Relaxed structures from a DFT study of an O vacancy near the interface of monoclinic HfO2(001) on amorphous SiO2

They can include metastable forms and reference structures, such as a clean host or a free molecule. Learned potentials proposed many of the starting structures, and made any amorphous part.

A periodic cell (Hf100O355Si78, charge +1, net moment 1 μB), relaxed in HSE06:
533
Lattice="11.5873 11.5557 0 -11.3424 11.5557 0 0 0 26.6217" pbc="T T T"
O -0.967 1.84 0.112
O 0.53 4.086 0.062
O 2.889 8.648 0.128
O -3.528 8.824 0.098
O 7.938 8.851 0.102
O -8.014 11.332 0.076
O 3.441 11.318 0.114
O -0.862 13.392 0.115
O 0.63 15.641 0.052
O 3.008 20.198 0.075
O 1.201 6.73 0.244
O 1.294 18.302 0.176
O -5.184 15.714 0.322
O 6.285 15.696 0.319
O -1.836 5.298 0.521
O 0.591 9.303 0.547
O -8.557 13.862 0.515
O 2.89 13.852 0.527
O -1.74 16.867 0.495
O 0.717 20.865 0.491
O -3.893 11.812 0.626
O 7.579 11.81 0.636
O 5.479 7.012 0.749
Hf -5.782 11.403 0.669
Hf 5.688 11.404 0.692
O -6.016 7.008 0.755
Hf 3.573 6.784 0.944
Hf 3.661 18.334 0.932
Hf -1.47 9.011 0.985
Hf -1.339 20.574 0.954
Hf 0.787 2.232 1.225
Hf 0.894 13.786 1.226
Hf -3.702 4.479 1.258
Hf -3.583 16.041 1.262
Hf -2.226 12.342 1.416
Hf 9.25 12.345 1.41
Hf 4.85 14.747 1.407
Hf -6.618 14.75 1.396
Hf -9.059 10.099 1.537
Hf 0.129 5.58 1.598
Hf 2.406 10.101 1.58
Hf 0.243 17.152 1.565
Hf -4.65 7.985 1.67
Hf 6.831 7.996 1.678
O 3.618 4.912 1.769
O -10.146 11.87 1.776
O 1.31 11.869 1.793
O -3.037 14.237 1.826
O 8.437 14.236 1.83
O 3.735 16.456 1.756
O -5.62 9.723 1.871
O 5.845 9.723 1.891
O -0.838 7.347 2.015
O -0.719 18.91 1.991
O -1.342 10.687 2.412
O 10.13 10.688 2.394
O -5.874 13.007 2.364
O 5.594 13 2.383
O -3.725 6.161 2.467
O 1.024 15.336 2.538
O -3.598 17.722 2.472
O 0.907 3.771 2.551
O 3.284 8.342 2.59
O -8.185 8.355 2.551
O -0.641 1.741 2.744
O -2.855 8.663 2.715
O 8.62 8.668 2.717
O -0.528 13.3 2.743
O -7.609 10.965 2.764
O 3.859 10.956 2.8
O -5.041 15.573 2.842
O 6.425 15.566 2.835
O 1.792 17.828 2.8
O 1.656 6.256 2.859
O -1.153 5.104 3.227
O -7.803 14.407 3.226
O 3.664 14.407 3.236
O -1.026 16.668 3.208
O 1.249 9.734 3.296
O -3.2 12.112 3.294
O 8.272 12.109 3.292
O 1.371 21.291 3.258
O -5.577 7.578 3.49
O 5.889 7.574 3.492
Hf 2.623 4.615 3.705
Hf -1.977 6.961 3.708
Hf -6.635 9.345 3.731
Hf -11.126 11.551 3.65
Hf 0.328 11.553 3.663
Hf -4.2 13.841 3.694
Hf 7.269 13.837 3.697
Hf 2.733 16.172 3.683
Hf -1.851 18.521 3.704
Hf 4.838 9.338 3.754
Hf -7.374 12.603 4.023
Hf 4.092 12.606 4.04
Hf 1.772 7.922 4.145
Hf -2.806 10.293 4.102
Hf 8.671 10.295 4.098
Hf -0.49 14.909 4.149
Hf 1.888 19.485 4.115
Hf -0.608 3.347 4.16
Hf -5.155 5.683 4.173
Hf -5.024 17.242 4.183
O -4.821 10.044 4.439
O -9.407 12.343 4.409
O 2.056 12.34 4.416
O -2.608 3.027 4.523
O 4.324 5.384 4.494
O 6.659 10.025 4.461
O -2.491 14.591 4.512
O 4.438 16.938 4.472
O -0.241 7.542 4.578
O -0.118 19.108 4.559
O 10.547 10.552 5.046
O -5.485 12.866 5.042
O 5.984 12.862 5.048
O 1.305 3.636 5.107
O -3.252 5.923 5.123
O -7.829 8.246 5.142
O -0.925 10.546 5.057
O 1.424 15.184 5.096
O -3.123 17.484 5.122
O 3.649 8.241 5.175
O -0.309 1.464 5.345
O -7.102 10.721 5.324
O -0.198 13.02 5.333
O 2.075 6.07 5.444
O -2.518 8.376 5.361
O 4.381 10.709 5.358
O -4.737 15.328 5.41
O 6.729 15.323 5.395
O 2.183 17.623 5.399
O -2.386 19.935 5.373
O 1.365 8.959 5.935
O -3.194 11.281 5.934
O 8.284 11.294 5.929
O -7.746 13.598 5.901
O 3.717 13.59 5.91
O 1.48 20.526 5.908
O -0.966 4.388 5.957
O -5.515 6.568 6.047
O -0.847 15.934 5.951
O 5.962 6.586 6.059
Hf 1.598 1.736 6.282
Hf -0.614 8.611 6.331
Hf -5.2 10.965 6.281
Hf 6.288 10.956 6.293
Hf 1.711 13.288 6.278
Hf -0.488 20.168 6.338
Hf -2.982 4.047 6.352
Hf 3.941 6.342 6.39
Hf -2.857 15.593 6.353
Hf 4.045 17.899 6.36
Hf 3.118 9.639 6.748
Hf -8.367 9.658 6.725
Hf -1.455 11.985 6.713
Hf 10.029 11.967 6.714
Hf -6.03 14.3 6.727
Hf 5.437 14.3 6.723
Hf 0.775 5.051 6.792
Hf -3.771 7.334 6.776
Hf 0.894 16.612 6.779
Hf -3.631 18.889 6.793
O -4.795 9.092 7.039
O -9.337 11.446 7.044
O 2.141 11.429 7.038
O 6.724 9.111 7.099
O -2.395 13.783 7.144
O 4.482 16.078 7.143
O 4.356 4.521 7.155
O 9.101 13.79 7.151
O -0.022 18.405 7.232
O -0.125 6.855 7.258
O -0.595 10.272 7.649
O -0.465 21.825 7.648
O 1.645 3.346 7.718
O -7.481 7.954 7.736
O -5.145 12.601 7.676
O 6.333 12.596 7.666
O 1.773 14.901 7.707
O -2.893 5.643 7.782
O 4.008 7.941 7.783
O -2.764 17.189 7.774
O -6.695 10.537 7.893
O 4.797 10.504 7.933
O 0.227 12.837 7.931
O 0.095 1.281 7.961
O -2.108 8.167 8
O -4.321 15.159 8.036
O 7.14 15.171 8.006
O 2.568 17.458 8.031
O -1.982 19.736 8.038
O 2.452 5.896 8.087
O 2.016 9.277 8.522
O -2.508 11.65 8.522
O 8.956 11.636 8.526
O -7.08 13.987 8.542
O 4.404 13.974 8.547
O 2.141 20.861 8.508
O -0.336 4.685 8.61
O -0.182 16.252 8.607
O -4.81 7.022 8.668
O 6.691 7.019 8.69
Hf 1.1 11.104 8.849
Hf -5.826 8.795 8.874
Hf 5.698 8.796 8.927
Hf -10.361 11.117 8.888
Hf 8.03 13.418 8.908
Hf 3.318 4.188 8.997
Hf -1.233 6.49 9.045
Hf -3.46 13.418 8.952
Hf 3.432 15.745 8.97
Hf -1.107 18.05 9.069
Hf -2.067 9.822 9.3
Hf 4.837 12.137 9.281
Hf -6.651 12.159 9.297
Hf 0.127 2.869 9.366
Hf -4.394 5.202 9.439
Hf 9.4 9.827 9.355
Hf 0.266 14.441 9.366
Hf -4.19 16.728 9.442
Hf 2.593 19.091 9.434
Hf 2.496 7.541 9.455
O -4.073 9.554 9.589
O 7.407 9.544 9.72
O 2.845 11.783 9.654
O -8.646 11.853 9.684
O -6.228 16.476 9.834
O -1.859 2.447 9.906
O -1.718 14.001 9.851
O 5.202 16.432 9.867
O 0.643 18.631 9.926
O 0.549 7.024 9.964
O -0.155 10.052 10.194
O -0.076 21.702 10.207
O 1.951 3.218 10.311
O -4.807 12.411 10.298
O 6.715 12.386 10.264
O 2.136 14.702 10.302
O -2.536 5.407 10.434
O -7.06 7.717 10.358
O 4.45 7.734 10.396
O -6.353 10.208 10.413
O -2.343 16.91 10.4
O 5.146 10.207 10.518
O 0.595 12.502 10.5
O 0.466 1.015 10.572
O -4.008 14.838 10.648
O 7.435 14.845 10.555
O 2.937 17.129 10.642
O 2.873 5.574 10.725
O -1.756 7.901 10.693
O -1.642 19.472 10.738
O 2.137 8.776 11.145
O -2.451 10.864 11.063
O 8.989 10.941 11.148
O 4.444 13.151 11.073
O -7.058 13.252 11.088
O 2.196 20.343 11.092
O -0.294 3.92 11.238
O -0.096 15.392 11.25
Hf 4.799 5.973 11.534
O -4.771 6.093 11.538
Hf -4.418 10.412 11.461
Hf 2.446 12.742 11.494
O -4.578 17.69 11.477
Hf -2.311 3.638 11.613
Hf 7.083 10.445 11.595
Hf -9.006 12.794 11.579
Hf -2.136 15.115 11.623
Hf 4.809 17.458 11.637
Hf 0.137 8.24 11.692
Hf 0.246 19.782 11.719
Hf -7.618 9.422 11.826
Hf -0.677 11.448 11.768
Hf 10.775 11.523 11.844
Hf 6.243 13.729 11.811
Hf 3.886 9.445 11.918
Hf 1.407 4.634 11.972
Hf -5.305 13.681 11.994
Hf 1.662 16.116 12.041
O -3.954 8.701 12.203
Hf -3.011 7.038 12.275
O -8.429 11.119 12.288
O 3.037 11.107 12.337
O 7.524 8.741 12.361
Hf -2.893 18.586 12.378
O 5.116 15.358 12.533
O 1.488 6.806 12.615
O -6.327 15.532 12.553
O 1.567 18.395 12.602
O -0.459 9.798 12.746
O -4.015 12.018 12.738
O -1.638 13.132 12.656
O -0.293 21.381 12.72
O 2.519 3.046 12.835
O 9.763 13.204 12.808
O 2.648 14.404 12.835
O -7.472 7.659 12.949
O -6.027 10.258 12.933
O 7.33 12.208 12.892
O 4.001 7.62 13.02
O -2.234 5.003 13.142
O -0.946 7.035 13.081
O 5.478 10.458 13.091
O -10.61 12.224 13.146
O 0.847 12.211 13.087
O 7.728 14.604 13.061
O -2.044 16.475 13.094
O -3.67 14.416 13.222
O -0.86 18.584 13.171
O 3.393 16.913 13.29
Si -2.995 12.988 13.539
Si 3.772 3.769 13.58
O 3.218 5.33 13.59
O -6.21 12.841 13.638
O 4.864 13.071 13.628
Si 4.092 14.586 13.557
O 0.552 16.279 13.648
Si 2.837 18.414 13.595
O 0.375 4.733 13.667
Si 2.699 6.885 13.662
Si 8.377 13.239 13.657
Si -0.936 5.601 13.936
Si -0.788 17.096 13.938
Si -6.153 11.321 14.153
O 1.617 9.86 14.269
Si 5.187 11.536 14.262
O 1.788 21.384 14.265
O -3.182 7.369 14.357
Si 0.97 11.378 14.441
O -3.241 18.509 14.363
Si -10.561 11.293 14.459
O -7.261 14.825 15.034
O 2.235 7.459 15.101
O -4.907 10.859 15.109
O -7.365 10.96 15.125
O 10.871 11.042 15.077
O -2.831 12.431 15.061
O 3.941 14.974 15.074
O 2.472 18.977 15.071
O 4.043 10.846 15.153
O -0.474 11.187 15.203
O 8.337 13.233 15.28
O 6.302 11.784 15.389
Si 1.544 8.855 15.539
O -0.953 16.906 15.541
O -1.12 5.549 15.553
O 9.036 9.114 15.572
O -9.691 11.988 15.65
O 1.879 12.081 15.596
Si 1.804 20.381 15.551
Si -3.207 7.945 15.801
O -2.625 9.742 15.808
Si -3.079 19.237 15.771
O -0.044 8.723 15.906
Si -3.603 11.257 15.862
O 0.263 20.238 15.995
Si -0.925 21.354 16.027
Si -0.965 10.017 16.176
Si 7.027 12.934 16.239
Si -8.45 11.146 16.275
Si 2.975 11.114 16.316
O 6.795 7.894 16.397
O -4.659 8.027 16.441
O 6.101 14.265 16.41
O 4.342 5.364 16.509
Si 4.689 15.066 16.484
Si -6.925 15.29 16.546
O -8.942 9.636 16.687
O 2.304 9.67 16.72
O 4.857 16.647 16.743
O -2.255 7.311 16.955
O -2.31 18.438 16.983
Si -1.174 6.076 17.072
Si -1.087 17.391 17.075
O -3.85 11.679 17.384
O -8.12 14.664 17.446
O 0.244 6.684 17.549
O 10.262 10.38 17.51
O -7.853 11.981 17.513
O 4.559 7.838 17.608
O 3.585 11.842 17.602
O 3.647 14.473 17.555
O 0.275 18.117 17.551
O -6.861 7.566 17.692
Si 6.096 8.381 17.75
O -1.042 10.446 17.697
O 7.335 12.37 17.72
Si 4.156 6.284 17.832
O 6.325 9.962 17.824
Si -5.372 8.152 17.884
Si 4.292 17.576 17.942
O 2.714 17.501 18.129
O -1.508 4.947 18.227
O -1.303 16.232 18.231
O 2.651 6.112 18.307
O -5.235 9.683 18.285
Si -8.336 13.314 18.305
Si 3.22 13.195 18.428
O 1.448 1.593 18.64
Si 7.034 11.103 18.717
Si 1.201 6.48 18.835
Si -4.373 10.947 18.765
O 1.645 13.157 18.765
Si 1.314 17.963 18.767
O 5.143 5.64 18.938
O -4.7 7.326 19.101
O 6.649 7.754 19.15
Si 10.052 10.61 19.08
Si -1.36 10.645 19.277
O 5.049 17.01 19.251
O 8.455 10.675 19.366
O -2.967 10.645 19.525
O 10.775 11.982 19.507
O -7.398 13.463 19.603
O 1.486 19.345 19.563
Si -0.79 4.477 19.654
O 0.594 5.306 19.749
O 1.33 7.832 19.667
O -5.44 11.713 19.663
O -0.626 12.002 19.699
O 4.12 13.261 19.747
Si -0.615 15.977 19.709
Si 0.338 1.505 19.81
O -0.438 2.918 19.807
O 0.75 16.84 19.774
Si 6.143 6.431 19.929
O 5.949 11.363 19.88
O -0.594 20.961 19.91
Si -5.329 6.168 20.036
Si 0.562 13.063 19.973
O -0.214 14.458 20.03
O -0.705 9.425 20.091
O -3.963 17.038 20.282
O -4.132 5.16 20.353
O -9.668 10.206 20.386
O 1.828 10.212 20.543
Si 0.869 20.523 20.457
Si 0.769 8.984 20.605
Si -6.536 12.497 20.562
Si 4.983 12.324 20.733
O -1.568 16.42 20.932
O -1.681 4.828 20.955
O -10.187 12.637 21.171
O 5.319 6.777 21.291
O 1.383 12.637 21.323
O -5.989 6.694 21.425
O -7.664 11.627 21.381
Si -9.27 11.316 21.509
O 6.038 13.229 21.537
O -5.544 13.331 21.499
Si -3.036 16.614 21.532
Si -3.14 4.913 21.605
O 3.854 11.557 21.64
Si 2.245 11.293 21.692
O -6.169 15.766 21.961
O 0.731 20.079 22.012
O 0.64 8.489 22.133
O -3.631 15.214 22.146
O 5.392 15.675 22.061
O 7.933 15.072 22.29
Si 6.421 14.487 22.448
Si -5.123 14.603 22.37
Si 4.978 5.732 22.478
Si 5.165 17.195 22.578
O -3.053 17.823 22.628
O -3.213 6.166 22.652
O -9.707 10.663 22.954
O 3.511 5.856 23.085
O 1.753 10.643 23.113
O 3.664 17.326 23.088
Si 0.915 20.941 23.369
Si 0.792 9.355 23.484
O -5.36 17.483 23.727
O -5.479 5.858 23.868
O -5.287 14.056 23.892
Si -3.957 18.217 23.93
O -0.525 21.413 23.912
Si -4.075 6.61 23.973
O -0.66 9.817 23.986
O 6.188 13.944 23.958
O -4.339 8.175 24.228
O 7.107 8.213 24.234
O -1.217 12.251 24.344
O 10.256 12.275 24.333
O -0.224 2.995 24.423
O 1.72 4.678 24.377
O -0.123 14.534 24.422
O 1.826 16.203 24.366
Si 3.225 5.198 24.548
O -3.17 10.4 24.495
O 8.304 10.418 24.486
O 1.365 8.411 24.65
O -7.815 13.017 24.584
O 3.638 12.968 24.612
Si 3.336 16.699 24.555
O 1.49 20.018 24.567
O -0.636 17.055 24.744
O -0.738 5.509 24.764
Si -1.652 10.762 24.819
Si 9.831 10.775 24.785
Si -6.534 14.009 24.897
Si 4.917 13.956 24.928
O 4.271 15.423 24.928
O -7.182 15.477 24.916
Si 0.342 4.363 25.075
Si 0.441 15.908 25.063
Si -0.369 1.624 25.213
Si -0.262 13.167 25.22
O -3.207 17.601 25.229
O -3.303 6.035 25.275
Si -4.185 9.407 25.286
Si 7.284 9.44 25.29
O 3.459 6.242 25.699
O -5.512 10.198 25.704
O 5.956 10.226 25.712
O -10.21 12.645 25.678
O 1.237 12.632 25.696
Si -1.68 17.774 25.741
O 3.566 17.755 25.695
Si -1.774 6.214 25.776
O -1.31 7.715 26.023
Si 2.873 12.641 26.005
Si -8.573 12.666 25.976
O -1.214 19.277 25.987
Si 1.392 8.213 26.241
Si 1.512 19.783 26.163
O -1.495 10.759 26.436
O 9.989 10.761 26.404
O -6.134 13.396 26.364
O 5.312 13.373 26.404
